Relaxed crystal structures

Cu2PF (P6/mmm), relaxed in r2SCAN+rVV10:
{"group": "P6/mmm", "cell": {"a": 3.999, "c": 9.681}, "sites": [["Cu", "4h", "1/3", "2/3", 0.1336], ["P", "2e", 0, 0, 0.1918], ["F", "2e", 0, 0, 0.3581]]}

Cu2P (Fm-3m), relaxed in r2SCAN+rVV10:
{"group": "Fm-3m", "cell": {"a": 5.427}, "sites": [["P", "4a", 0, 0, 0], ["Cu", "8c", 0.25, 0.25, 0.25]]}

Cu2PF (C2/m), relaxed in r2SCAN+rVV10:
{"group": "C2/m", "cell": {"a": 6.82, "b": 19.553, "c": 14.118, "beta": 82.7}, "sites": [["P", "2a", 0, 0, 0], ["P", "4g", 0, 0.2035, 0], ["P", "4g", 0, 0.4054, 0], ["Cu", "4i", 0.2857, 0, 0.0724], ["Cu", "8j", 0.2674, 0.1682, 0.078], ["Cu", "8j", 0.3523, 0.3961, 0.0671], ["Cu", "4i", 0.636, 0, 0.1001], ["Cu", "8j", 0.6281, 0.2084, 0.0892], ["Cu", "4i", -0.0437, 0, 0.183], ["Cu", "8j", -0.0591, 0.199, 0.1904], ["Cu", "8j", -0.049, 0.3995, 0.1919], ["P", "4i", 0.275, 0, 0.2331], ["P", "8j", 0.2646, 0.1991, 0.236], ["P", "8j", 0.2733, 0.4024, 0.2331], ["Cu", "4i", 0.5911, 0, 0.2837], ["Cu", "8j", 0.5917, 0.2001, 0.2728], ["Cu", "8j", 0.5935, 0.4008, 0.2731], ["P", "2c", 0, 0, 0.5], ["P", "4h", 0, 0.3502, 0.5], ["F", "4i", 0.2107, 0, 0.5377], ["F", "8j", 0.075, 0.0595, 0.4227], ["F", "8j", 0.2324, 0.3478, 0.4677], ["F", "8j", -0.0248, 0.2892, 0.4208], ["F", "8j", -0.0282, 0.4076, 0.4212]]}

Cu2PF (P-1), relaxed in r2SCAN+rVV10:
{"group": "P-1", "cell": {"a": 6.643, "b": 6.638, "c": 24.205, "alpha": 91.82, "beta": 83.51, "gamma": 116.53}, "sites": [["P", "1a", 0, 0, 0], ["P", "2i", 0.3376, 0.6596, 0.0005], ["Cu", "2i", 0.3262, -0.0006, 0.0316], ["Cu", "2i", 0.6704, 0.6842, 0.0377], ["Cu", "2i", -0.0147, 0.3364, 0.0332], ["Cu", "2i", -0.0361, -0.0023, 0.1001], ["Cu", "2i", 0.2791, 0.6241, 0.0942], ["Cu", "2i", 0.5972, 0.3193, 0.0932], ["P", "2i", 0.2954, -0.0148, 0.1271], ["P", "2i", 0.6398, 0.6855, 0.1339], ["P", "2i", -0.0672, 0.3355, 0.1299], ["Cu", "2i", 0.74, 0.0551, 0.1952], ["Cu", "2i", 0.226, 0.2803, 0.1657], ["Cu", "2i", -0.0127, 0.7974, 0.19], ["Cu", "2i", 0.3574, 0.7439, 0.1868], ["Cu", "2i", 0.6485, 0.403, 0.1892], ["Cu", "2i", 0.3225, 0.0398, 0.2474], ["Cu", "2i", 0.6333, 0.7119, 0.2545], ["Cu", "2i", -0.0084, 0.4298, 0.2319], ["P", "2i", 0.601, 0.026, 0.2934], ["P", "2i", 0.307, 0.3804, 0.2546], ["P", "2i", -0.0493, 0.7097, 0.2868], ["Cu", "2i", -0.035, 0.0642, 0.2761], ["Cu", "2i", 0.2717, 0.6866, 0.2967], ["Cu", "2i", 0.6202, 0.3732, 0.2959], ["Cu", "2i", 0.6329, 0.1135, 0.3801], ["P", "2i", 0.1831, 0.3628, 0.4175], ["F", "2i", 0.3551, 0.4852, 0.4601], ["F", "2i", -0.0051, 0.4256, 0.4459], ["F", "2i", 0.0851, 0.1271, 0.4471], ["F", "2i", 0.0098, 0.2396, 0.3668], ["F", "2i", 0.3719, 0.3052, 0.3778], ["F", "2i", 0.2875, 0.6015, 0.3788], ["P", "1f", 0.5, 0, 0.5], ["F", "2i", 0.6326, -0.0852, 0.4506], ["F", "2i", 0.7281, 0.1398, 0.5261], ["F", "2i", 0.552, 0.2137, 0.4588]]}

Cu2PF (P-1), relaxed in r2SCAN+rVV10:
{"group": "P-1", "cell": {"a": 4.049, "b": 6.647, "c": 40.287, "alpha": 91.51, "beta": 90.61, "gamma": 90.34}, "sites": [["Cu", "2i", 0.2492, 0.9659, 0.017], ["Cu", "2i", 0.8338, 0.3737, 0.0139], ["P", "2i", 0.2361, 0.6021, 0.0446], ["P", "2i", 0.7335, 0.0909, 0.0439], ["Cu", "2i", 0.2485, 0.2638, 0.0583], ["Cu", "2i", 0.7314, 0.7439, 0.0306], ["Cu", "2i", 0.0921, 0.9127, 0.0784], ["Cu", "2i", 0.756, 0.465, 0.076], ["Cu", "2i", 0.2645, 0.596, 0.1025], ["Cu", "2i", 0.6127, 0.0996, 0.1005], ["P", "2i", 0.2483, 0.9194, 0.1374], ["P", "2i", 0.6495, 0.4178, 0.1386], ["Cu", "2i", 0.1255, 0.2571, 0.1231], ["Cu", "2i", 0.7571, 0.7558, 0.1267], ["Cu", "2i", 0.1682, 0.5696, 0.163], ["Cu", "2i", 0.7434, 0.0801, 0.162], ["Cu", "2i", 0.2201, 0.9227, 0.1985], ["Cu", "2i", 0.682, 0.4243, 0.199], ["P", "2i", 0.192, 0.5894, 0.2184], ["P", "2i", 0.7165, 0.0886, 0.2176], ["Cu", "2i", 0.2199, 0.2513, 0.2396], ["Cu", "2i", 0.6981, 0.7535, 0.2396], ["Cu", "2i", 0.2117, 0.5944, 0.2761], ["Cu", "2i", 0.7141, 0.0926, 0.2756], ["P", "2i", 0.2152, 0.2677, 0.2981], ["P", "2i", 0.713, 0.7669, 0.2982], ["Cu", "2i", 0.2147, 0.9321, 0.3023], ["Cu", "2i", 0.7157, 0.4302, 0.3019], ["P", "2i", 0.3133, 0.7457, 0.397], ["F", "2i", 0.6922, 0.7442, 0.3973], ["F", "2i", 0.2204, 0.8834, 0.4274], ["F", "2i", 0.2113, 0.6091, 0.3665], ["F", "2i", 0.2584, 0.559, 0.4195], ["F", "2i", 0.2652, 0.9337, 0.3745], ["P", "2i", 0.6703, 0.2462, 0.469], ["F", "2i", 0.2914, 0.2478, 0.4692], ["F", "2i", 0.7499, 0.4759, 0.4663], ["F", "2i", 0.7404, 0.0153, 0.4718], ["F", "2i", 0.7494, 0.2684, 0.5071], ["F", "2i", 0.737, 0.2225, 0.4309]]}

Cu2PF (P1), relaxed in r2SCAN+rVV10:
{"group": "P1", "cell": {"a": 6.669, "b": 6.685, "c": 27.668, "alpha": 84.09, "beta": 97.8, "gamma": 119.74}, "sites": [["Cu", "1a", 0.88, 0.667, 0.938], ["Cu", "1a", -0.1578, -0.051, 0.9923], ["Cu", "1a", 0.4699, 0.6569, 0.9612], ["Cu", "1a", 0.4967, 0.2884, 0.9407], ["Cu", "1a", 0.7032, 0.5127, 0.0138], ["P", "1a", 0.1773, -0.0067, -0.0293], ["P", "1a", -0.1532, 0.3076, -0.0251], ["Cu", "1a", 0.5227, 0.0134, 0.0095], ["Cu", "1a", 0.2185, 0.3096, 0.008], ["Cu", "1a", 0.1545, 0.6452, 0.0085], ["Cu", "1a", 0.2, -0.0297, 0.0614], ["Cu", "1a", 0.522, 0.6605, 0.0581], ["Cu", "1a", -0.1234, 0.3003, 0.0643], ["P", "1a", 0.5527, -0.03, 0.0958], ["P", "1a", 0.2221, 0.3044, 0.0934], ["P", "1a", -0.1204, 0.6405, 0.0909], ["Cu", "1a", -0.1002, -0.0341, 0.1202], ["Cu", "1a", 0.2257, 0.6309, 0.1191], ["Cu", "1a", 0.566, 0.2991, 0.12], ["Cu", "1a", 0.5901, -0.0489, 0.1804], ["Cu", "1a", 0.2593, 0.287, 0.1786], ["Cu", "1a", -0.0812, 0.6175, 0.1771], ["P", "1a", -0.0614, -0.0527, 0.2059], ["P", "1a", 0.267, 0.6129, 0.2055], ["P", "1a", 0.604, 0.2811, 0.2063], ["Cu", "1a", 0.2838, -0.0586, 0.2341], ["Cu", "1a", 0.6161, 0.6092, 0.2333], ["Cu", "1a", -0.0492, 0.2754, 0.234], ["Cu", "1a", -0.0227, -0.0695, 0.2917], ["Cu", "1a", 0.3091, 0.5975, 0.2914], ["Cu", "1a", 0.6439, 0.2631, 0.2924], ["P", "1a", 0.3248, -0.0757, 0.3201], ["P", "1a", 0.6566, 0.5927, 0.3191], ["P", "1a", -0.0099, 0.2591, 0.3199], ["Cu", "1a", 0.6732, -0.0817, 0.3479], ["Cu", "1a", 0.3363, 0.2538, 0.3456], ["Cu", "1a", 0.003, 0.589, 0.3472], ["Cu", "1a", 0.3648, -0.092, 0.4064], ["Cu", "1a", 0.6954, 0.5749, 0.4055], ["Cu", "1a", 0.0295, 0.244, 0.4059], ["P", "1a", 0.7147, -0.0953, 0.4334], ["P", "1a", 0.3762, 0.2405, 0.4303], ["P", "1a", 0.0417, 0.5738, 0.4326], ["Cu", "1a", 0.0924, -0.0787, 0.4686], ["Cu", "1a", 0.3735, 0.5561, 0.4645], ["Cu", "1a", 0.7199, 0.222, 0.4629], ["Cu", "1a", 0.4252, -0.129, 0.5235], ["Cu", "1a", 0.4444, 0.2539, 0.5171], ["Cu", "1a", 0.0143, 0.5538, 0.516], ["Cu", "1a", -0.2469, -0.2183, 0.513], ["P", "1a", 0.4168, 0.5365, 0.5557], ["P", "1a", 0.752, 0.202, 0.5517], ["Cu", "1a", 0.1216, -0.1092, 0.5638], ["Cu", "1a", 0.7469, 0.5079, 0.5819], ["Cu", "1a", 0.0672, 0.2079, 0.5287], ["Cu", "1a", -0.2763, -0.1254, 0.5951], ["P", "1a", -0.1713, 0.0214, 0.6692], ["F", "1a", 0.0939, 0.1851, 0.6743], ["F", "1a", 0.7966, -0.0788, 0.722], ["F", "1a", 0.9507, 0.7188, 0.6827], ["P", "1a", 0.1841, 0.7104, 0.6798], ["F", "1a", 0.7261, 1.1833, 0.6718], ["F", "1a", 0.2571, 0.9262, 0.6353], ["F", "1a", 0.0414, 0.535, 0.6337], ["F", "1a", 0.1111, 0.5061, 0.7189], ["F", "1a", 0.4052, 0.6922, 0.6702], ["F", "1a", 0.3259, 0.9008, 0.7182], ["P", "1a", 0.5637, 0.3458, 0.789], ["F", "1a", 0.5652, 0.3801, 0.7317], ["F", "1a", 0.5594, 0.3128, 0.8481], ["F", "1a", 0.3037, 0.2688, 0.7843], ["F", "1a", 0.6468, 0.169, 0.7902], ["F", "1a", 0.7464, 0.6002, 0.7951], ["P", "1a", 0.2469, 0.6589, 0.8533], ["F", "1a", 0.475, 0.7022, 0.8326], ["F", "1a", 0.0821, 0.4682, 0.8164], ["F", "1a", 0.2344, 0.8602, 0.8209], ["F", "1a", 0.0186, 0.6158, 0.8795], ["F", "1a", 0.4123, 0.8422, 0.8974], ["F", "1a", 0.2574, 0.4559, 0.8925]]}

Cu2PF (P-1), relaxed in r2SCAN+rVV10:
{"group": "P-1", "cell": {"a": 5.373, "b": 5.382, "c": 35.847, "alpha": 93.99, "beta": 88.31, "gamma": 89.9}, "sites": [["Cu", "2i", 0.2499, 0.0001, 0.0001], ["Cu", "2i", 0.25, 0.5, 0], ["P", "2i", -0.0081, 0.268, 0.0384], ["P", "2i", 0.4929, 0.7676, 0.0384], ["Cu", "2i", 0.235, 0.0354, 0.0764], ["Cu", "2i", 0.7348, 0.0356, 0.077], ["Cu", "2i", 0.2348, 0.5357, 0.0769], ["Cu", "2i", 0.7349, 0.5356, 0.0767], ["P", "2i", -0.0223, 0.8035, 0.1154], ["P", "2i", 0.4768, 0.3035, 0.1154], ["Cu", "2i", 0.2197, 0.0712, 0.1535], ["Cu", "2i", 0.7201, 0.0714, 0.1534], ["Cu", "2i", 0.2196, 0.5709, 0.1535], ["Cu", "2i", 0.7199, 0.5711, 0.1538], ["P", "2i", -0.036, 0.337, 0.1926], ["P", "2i", 0.4602, 0.8415, 0.1924], ["Cu", "2i", 0.2048, 0.1056, 0.2308], ["Cu", "2i", 0.7046, 0.1052, 0.2285], ["Cu", "2i", 0.2057, 0.6066, 0.2283], ["Cu", "2i", 0.7042, 0.6061, 0.2278], ["Cu", "2i", -0.0544, 0.3804, 0.2753], ["Cu", "2i", 0.4455, 0.8778, 0.2766], ["Cu", "2i", -0.0562, 0.8759, 0.277], ["Cu", "2i", 0.4466, 0.3782, 0.2767], ["P", "2i", 0.1846, 0.1483, 0.3136], ["P", "2i", 0.6883, 0.6428, 0.3133], ["Cu", "2i", 0.6941, 0.1573, 0.3218], ["Cu", "2i", 0.1871, 0.6438, 0.3221], ["P", "2i", 0.6785, 0.6916, 0.3786], ["F", "2i", -0.0364, 0.7964, 0.3757], ["F", "2i", 0.3938, 0.5862, 0.3774], ["F", "2i", 0.573, 0.9754, 0.3741], ["F", "2i", 0.7859, 0.4091, 0.3788], ["F", "2i", 0.6688, 0.7309, 0.4219], ["P", "2i", 0.2087, 0.2459, 0.4638], ["F", "2i", 0.474, 0.258, 0.4436], ["F", "2i", 0.9429, 0.2361, 0.4844], ["F", "2i", 0.1269, 0.4803, 0.445], ["F", "2i", 0.1619, -0.0107, 0.4435], ["F", "2i", 0.3331, 0.2642, 0.5021]]}

Cu2PF (P-1), no spin, relaxed in r2SCAN+rVV10:
{"group": "P-1", "cell": {"a": 5.325, "b": 5.332, "c": 38.186, "alpha": 91.92, "beta": 93.86, "gamma": 89.91}, "sites": [["Cu", "2i", 0.2502, 0.0001, 0.0003], ["Cu", "2i", 0.2498, 0.4999, -0.0003], ["P", "2i", 0.0176, 0.2587, 0.0365], ["P", "2i", 0.5175, 0.7587, 0.0365], ["Cu", "2i", 0.2849, 0.0172, 0.0726], ["Cu", "2i", 0.7854, 0.0175, 0.0733], ["Cu", "2i", 0.2853, 0.5175, 0.0733], ["Cu", "2i", 0.785, 0.5174, 0.0725], ["P", "2i", 0.0527, 0.7762, 0.1097], ["P", "2i", 0.553, 0.2761, 0.1097], ["Cu", "2i", 0.3194, 0.0357, 0.1457], ["Cu", "2i", 0.8214, 0.0359, 0.1459], ["Cu", "2i", 0.3194, 0.5338, 0.1459], ["Cu", "2i", 0.8212, 0.5339, 0.1458], ["P", "2i", 0.089, 0.2939, 0.1833], ["P", "2i", 0.5872, 0.7934, 0.1822], ["Cu", "2i", 0.3586, 0.0489, 0.2181], ["Cu", "2i", 0.8518, 0.049, 0.2165], ["Cu", "2i", 0.3575, 0.5544, 0.217], ["Cu", "2i", 0.8518, 0.5554, 0.2178], ["Cu", "2i", 0.1229, 0.3116, 0.2597], ["Cu", "2i", 0.6292, 0.8135, 0.2641], ["Cu", "2i", 0.1249, 0.8131, 0.2627], ["Cu", "2i", 0.6295, 0.3123, 0.2628], ["P", "2i", 0.388, 0.0795, 0.3004], ["P", "2i", 0.9025, 0.5655, 0.3013], ["Cu", "2i", 0.9123, 0.0855, 0.3048], ["Cu", "2i", 0.3827, 0.5592, 0.3038], ["P", "2i", 0.6554, 0.0598, 0.3934], ["F", "2i", 0.1262, 0.5469, 0.4161], ["F", "2i", 0.5397, -0.1791, 0.3752], ["F", "2i", 0.6274, 0.3295, 0.3803], ["F", "2i", 0.8172, 1.0245, 0.4277], ["F", "2i", 0.898, 0.0245, 0.3711], ["P", "2i", 0.212, 0.5633, 0.4556], ["F", "2i", 0.4846, 0.6408, 0.4458], ["F", "2i", 0.9395, 0.4766, 0.4644], ["F", "2i", 0.1813, 0.8144, 0.4758], ["F", "2i", 0.3268, 0.3415, 0.4762], ["F", "2i", 0.4086, 1.098, 0.414]]}

Cu2PF (P-1), relaxed in r2SCAN+rVV10:
{"group": "P-1", "cell": {"a": 5.378, "b": 5.344, "c": 36.866, "alpha": 94.12, "beta": 96.67, "gamma": 90.02}, "sites": [["P", "1a", 0, 0, 0], ["P", "1e", 0.5, 0.5, 0], ["Cu", "2i", 0.2798, 0.2687, 0.0377], ["Cu", "2i", 0.7802, 0.2687, 0.0378], ["Cu", "2i", 0.2801, 0.7687, 0.0377], ["Cu", "2i", 0.78, 0.7687, 0.0376], ["P", "2i", 0.5602, 0.037, 0.0752], ["P", "2i", 0.0598, 0.538, 0.0752], ["Cu", "2i", 0.3389, 0.3052, 0.1129], ["Cu", "2i", 0.8394, 0.3065, 0.113], ["Cu", "2i", 0.3401, 0.8063, 0.1131], ["Cu", "2i", 0.8407, 0.8069, 0.1133], ["P", "2i", 0.1203, 0.0767, 0.1508], ["P", "2i", 0.6194, 0.5732, 0.1505], ["Cu", "2i", 0.4004, 0.3441, 0.1893], ["Cu", "2i", 0.8998, 0.3472, 0.1884], ["Cu", "2i", 0.4022, 0.8418, 0.1879], ["Cu", "2i", 0.9013, 0.8458, 0.1884], ["P", "2i", 0.6815, 0.1074, 0.2269], ["P", "2i", 0.1811, 0.6218, 0.227], ["Cu", "2i", 1.0275, 0.9547, 0.2639], ["Cu", "2i", 0.5304, 0.8128, 0.2637], ["Cu", "2i", 0.3859, 0.3058, 0.2604], ["Cu", "2i", 0.9019, 0.4455, 0.2601], ["P", "2i", 0.5468, 0.5396, 0.3161], ["Cu", "2i", 0.7426, 0.1715, 0.3048], ["Cu", "2i", 0.3315, 0.9196, 0.3185], ["Cu", "2i", 0.1667, 0.3376, 0.3167], ["Cu", "2i", -0.0952, 0.7506, 0.3161], ["P", "2i", 0.5863, 0.5975, 0.3814], ["F", "2i", -0.1558, 0.7546, 0.3789], ["F", "2i", 0.3164, 0.4447, 0.3777], ["F", "2i", 0.4246, 0.8631, 0.3749], ["F", "2i", 0.7358, 0.3401, 0.3838], ["F", "2i", 0.5963, 0.6497, 0.4233], ["P", "2i", 0.1782, 0.219, 0.465], ["F", "2i", 0.4248, 0.1855, 0.4456], ["F", "2i", 0.9312, 0.248, 0.4849], ["F", "2i", 0.1203, 0.4657, 0.4468], ["F", "2i", 0.0733, -0.0285, 0.4451], ["F", "2i", 0.3371, 0.2278, 0.5028]]}

Cu2PF (P1), relaxed in r2SCAN+rVV10:
{"group": "P1", "cell": {"a": 5.405, "b": 5.396, "c": 37.062, "alpha": 90.7, "beta": 89.83, "gamma": 89.77}, "sites": [["Cu", "1a", 0.25, 0, 0], ["Cu", "1a", 0.7493, -0.0002, 0.0002], ["Cu", "1a", 0.25, 0.4998, 0.0001], ["Cu", "1a", 0.7492, 0.4996, 0], ["P", "1a", -0.0012, 0.2529, 0.0368], ["P", "1a", 0.4987, 0.7528, 0.0368], ["Cu", "1a", 0.248, 0.0062, 0.0736], ["Cu", "1a", 0.748, 0.0058, 0.0739], ["Cu", "1a", 0.2482, 0.5059, 0.0738], ["Cu", "1a", 0.7483, 0.5056, 0.0736], ["P", "1a", -0.0021, 0.7585, 0.1105], ["P", "1a", 0.4969, 0.2596, 0.1106], ["Cu", "1a", 0.2465, 0.0118, 0.1473], ["Cu", "1a", 0.7462, 0.0112, 0.1465], ["Cu", "1a", 0.2465, 0.5128, 0.1471], ["Cu", "1a", 0.746, 0.5128, 0.1473], ["P", "1a", -0.0084, 0.2619, 0.1847], ["P", "1a", 0.4986, 0.769, 0.1847], ["Cu", "1a", 0.2473, 0.0232, 0.2206], ["Cu", "1a", 0.7442, 0.0213, 0.2207], ["Cu", "1a", 0.2506, 0.5099, 0.2175], ["Cu", "1a", 0.741, 0.5137, 0.2206], ["Cu", "1a", 0.0035, 0.2844, 0.265], ["Cu", "1a", 0.4837, 0.7651, 0.263], ["Cu", "1a", 0.011, 0.756, 0.2634], ["Cu", "1a", 0.4842, 0.2818, 0.2681], ["P", "1a", 0.2369, 0.0164, 0.2984], ["P", "1a", 0.7479, 0.5405, 0.298], ["Cu", "1a", 0.7705, 0.0083, 0.3058], ["Cu", "1a", 0.4426, 0.7203, 0.3332], ["P", "1a", 0.0004, 0.7467, 0.9634], ["P", "1a", 0.5004, 0.2466, 0.9633], ["Cu", "1a", 0.251, -0.0063, 0.9264], ["Cu", "1a", 0.7514, -0.0067, 0.9265], ["Cu", "1a", 0.251, 0.4938, 0.9265], ["Cu", "1a", 0.7513, 0.4934, 0.9264], ["P", "1a", 0.0019, 0.2405, 0.8896], ["P", "1a", 0.502, 0.7404, 0.8896], ["Cu", "1a", 0.2554, -0.0098, 0.8534], ["Cu", "1a", 0.751, -0.0112, 0.8527], ["Cu", "1a", 0.2545, 0.4859, 0.8528], ["Cu", "1a", 0.7501, 0.4846, 0.8534], ["P", "1a", 0.0033, 0.7346, 0.8166], ["P", "1a", 0.5037, 0.2339, 0.8147], ["Cu", "1a", 0.2501, -0.0251, 0.7811], ["Cu", "1a", 0.7604, -0.0282, 0.7794], ["Cu", "1a", 0.2481, 0.4901, 0.7799], ["Cu", "1a", 0.7587, 0.4876, 0.7812], ["Cu", "1a", 0.0065, 0.228, 0.735], ["Cu", "1a", 0.5039, 0.7258, 0.7334], ["Cu", "1a", 0.0064, 0.7258, 0.7313], ["Cu", "1a", 0.5046, 0.2294, 0.7409], ["P", "1a", 0.7432, -0.0094, 0.7013], ["P", "1a", 0.2689, 0.4576, 0.7004], ["Cu", "1a", 0.2953, 1.0284, 0.6888], ["Cu", "1a", 0.722, 0.4224, 0.6889], ["P", "1a", 0.5371, 0.2405, 0.39], ["F", "1a", 0.7442, 0.1739, 0.3566], ["F", "1a", 0.356, 0.3691, 0.3577], ["F", "1a", 0.7161, 0.1152, 0.4173], ["F", "1a", 0.328, 0.2915, 0.4184], ["F", "1a", 0.6608, 0.5045, 0.3941], ["F", "1a", 0.4086, -0.0282, 0.379], ["P", "1a", 0.1236, 0.7632, 0.4646], ["F", "1a", 0.0446, 0.7163, 0.4251], ["F", "1a", 0.3989, 0.8031, 0.4517], ["F", "1a", 0.8486, 0.7216, 0.4777], ["F", "1a", 1.1135, 1.0324, 0.4792], ["F", "1a", 0.2088, 0.5474, 0.4885], ["P", "1a", 0.6114, 0.1888, 0.5219], ["F", "1a", 0.4469, 0.3223, 0.5514], ["F", "1a", 0.8534, 0.1603, 0.5451], ["F", "1a", 0.5088, -0.0814, 0.5279], ["P", "1a", 0.0024, 0.7317, 0.6107], ["F", "1a", 0.1988, 0.8283, 0.6463], ["F", "1a", 0.8137, 0.6022, 0.6446], ["F", "1a", 0.1845, 0.855, 0.584], ["F", "1a", 0.8139, 0.6383, 0.5821], ["F", "1a", 0.151, 0.4799, 0.6122], ["F", "1a", 0.8536, 0.9804, 0.619]]}

Cu2PF (P-1), relaxed in r2SCAN+rVV10:
{"group": "P-1", "cell": {"a": 6.679, "b": 6.732, "c": 27.303, "alpha": 87.98, "beta": 89.18, "gamma": 120.36}, "sites": [["Cu", "2i", 0.3267, -0.0059, 0.0293], ["Cu", "2i", 0.6602, 0.6603, 0.029], ["Cu", "2i", -0.0057, 0.3259, 0.0298], ["P", "2i", 0.6563, -0.0148, 0.057], ["P", "2i", -0.0116, 0.6533, 0.0564], ["P", "2i", 0.3219, 0.3198, 0.057], ["Cu", "2i", -0.014, -0.0234, 0.0865], ["Cu", "2i", 0.6505, 0.3118, 0.084], ["Cu", "2i", 0.316, 0.6459, 0.0849], ["Cu", "2i", 0.6438, -0.0306, 0.1436], ["Cu", "2i", -0.0246, 0.6352, 0.1435], ["Cu", "2i", 0.3048, 0.3004, 0.1439], ["P", "2i", -0.0267, -0.0359, 0.1729], ["P", "2i", 0.6369, 0.2932, 0.169], ["P", "2i", 0.2993, 0.6304, 0.1707], ["Cu", "2i", 0.324, -0.0361, 0.2038], ["Cu", "2i", 0.6223, 0.6168, 0.1931], ["Cu", "2i", 0.9581, 0.2812, 0.2027], ["Cu", "2i", 0.6469, 0.9282, 0.264], ["Cu", "2i", 0.6477, 0.3084, 0.256], ["Cu", "2i", 0.2473, 0.6029, 0.2567], ["Cu", "2i", -0.0535, 0.8006, 0.2493], ["Cu", "2i", 0.247, 0.2373, 0.2601], ["P", "2i", 0.5678, 0.5687, 0.2935], ["P", "2i", 0.9391, 0.2646, 0.2931], ["Cu", "2i", 0.3085, -0.0567, 0.2973], ["Cu", "2i", 0.941, 0.576, 0.3186], ["Cu", "2i", 0.9627, -0.0324, 0.3266], ["P", "2i", 0.5119, 0.5239, 0.3808], ["F", "2i", 0.7188, 0.8016, 0.3838], ["F", "2i", 0.324, 0.2534, 0.3765], ["F", "2i", 0.3189, 0.5978, 0.3775], ["F", "2i", 0.7245, 0.4613, 0.3821], ["F", "2i", 0.4926, 0.5015, 0.4382], ["P", "2i", 0.8446, 0.175, 0.4804], ["F", "2i", 0.889, 0.2091, 0.4227], ["F", "2i", 0.8077, 0.1438, 0.5383], ["F", "2i", 0.0935, 0.2203, 0.4858], ["F", "2i", 0.7921, 0.3728, 0.48], ["F", "2i", 0.6385, 0.9303, 0.4749]]}

Cu2PF (P-1), relaxed in r2SCAN+rVV10:
{"group": "P-1", "cell": {"a": 3.854, "b": 4.323, "c": 42.437, "alpha": 92.36, "beta": 90.58, "gamma": 115.49}, "sites": [["Cu", "2i", 0.0436, 0.0777, 0.072], ["Cu", "2i", 0.1108, 0.2439, 0.7659], ["Cu", "2i", 0.132, 0.2788, 0.828], ["Cu", "2i", 0.1451, 0.293, 0.9873], ["Cu", "2i", 0.1757, 0.3211, 0.156], ["Cu", "2i", 0.2095, 0.369, 0.2483], ["Cu", "2i", 0.2918, 0.6446, 0.7146], ["Cu", "2i", 0.3599, 0.6966, 0.0928], ["Cu", "2i", 0.3458, 0.7126, 0.884], ["Cu", "2i", 0.3618, 0.8099, 0.7969], ["Cu", "2i", 0.4052, 0.7526, 0.306], ["Cu", "2i", 0.4448, 0.8893, 0.9686], ["P", "2i", 0.0135, 0.9715, 0.2857], ["P", "2i", 0.0521, 0.1282, 0.8792], ["P", "2i", 0.2678, 0.5243, 0.0404], ["P", "2i", 0.3241, 0.6168, 0.2023], ["P", "2i", 0.4008, 0.3323, 0.4526], ["P", "2i", 0.487, 0.3264, 0.6449], ["F", "2i", 0.0752, 0.9515, 0.4527], ["F", "2i", 0.0941, 0.0419, 0.6318], ["F", "2i", 0.2957, 0.6354, 0.3867], ["F", "2i", 0.3477, 0.7027, 0.5193], ["F", "2i", 0.3679, 0.7352, 0.5753], ["F", "2i", 0.3883, 0.6382, 0.6415]]}
